Computed properties of Ca3GaAsO3 (P63/mmc)

Ca3GaAsO3 was built from Ca3BSbO3 (P63/mmc; itself a constructed crystal) by replacing Sb by As, then replacing B by Ga.

r2SCAN: meta-GGA DFT (our DFT code), gave the structure
HSE06: hybrid DFT (our DFT code), at the r2SCAN geometry
PBEsol: plane-wave DFT (our DFT code), relaxed for itself
MACE-MPA-0: machine-learned potential, relaxed for itself

Computing times, on virtual CPUs of a shared AMD EPYC server
Method | k-points | One run
r2SCAN (our DFT code) | 6×6×2 | 49 s on 1 CPU
PBEsol (our DFT code) | 6×6×2 | 30 s on 1 CPU
r2SCAN+D4 (our DFT code) | 6×6×2 | 39 s on 1 CPU
M11-L (VASP) | 6×6×2 | not given
HSE06 (our DFT code) | 4×4×1 | 34 s on 2 CPUs
DD-RSH-CAM (our DFT code) | 4×4×1 | 53 s on 2 CPUs
MACE-MPA-0 | n/a | under 1 s on 1 CPU
One run is the wall time to compute the 16-atom cell from scratch, at fixed geometry with those k-points, plus any analysis of its bands, orbitals and charges, which differs between methods. One run of DD-RSH-CAM (our DFT code) leaves out the run for its permittivity.

A machine-learned potential finds that this structure, once disturbed, distorts and gains at least 140 meV per atom.

Property | r2SCAN | HSE06 | PBEsol | MACE-MPA-0
Band gap (eV) | 1.25 | 1.55 | 0.73 | n/a
Formation energy (eV/atom) | −2.123 | n/a | −1.943 | −2.020
Volume per atom (Å³) | 20.17 | n/a | 19.84 | 20.38
Harmonic-mean electron mass (m_e) | 0.206 | n/a | 0.152 | n/a
Harmonic-mean hole mass (m_e) | 0.65 | n/a | 0.53 | n/a
Highest TO phonon at Γ (cm⁻¹) | 856 | n/a | 834 | 774

In r2SCAN the gap is direct; the valence edge is mainly As p; the conduction edge is mainly Ca s. M11-L in the program VASP disagrees on the harmonic-mean electron mass, giving 0.304 m_e.

At 0 K, r2SCAN finds it unstable, with imaginary vibration at the zone centre (down to 214i cm⁻¹).

data_Ca3GaAsO3
_symmetry_space_group_name_H-M 'P63/mmc'
_symmetry_Int_Tables_number 194
_cell_length_a 5.629
_cell_length_b 5.629
_cell_length_c 11.76
_cell_angle_alpha 90
_cell_angle_beta 90
_cell_angle_gamma 120
loop_
_atom_site_label
_atom_site_fract_x
_atom_site_fract_y
_atom_site_fract_z
Ga1 0.3333 0.6667 0.25
O1 0.5115 0.023 0.25
Ca1 0 0 0.25
Ca2 0.6667 0.3333 0.1077
As1 0 0 0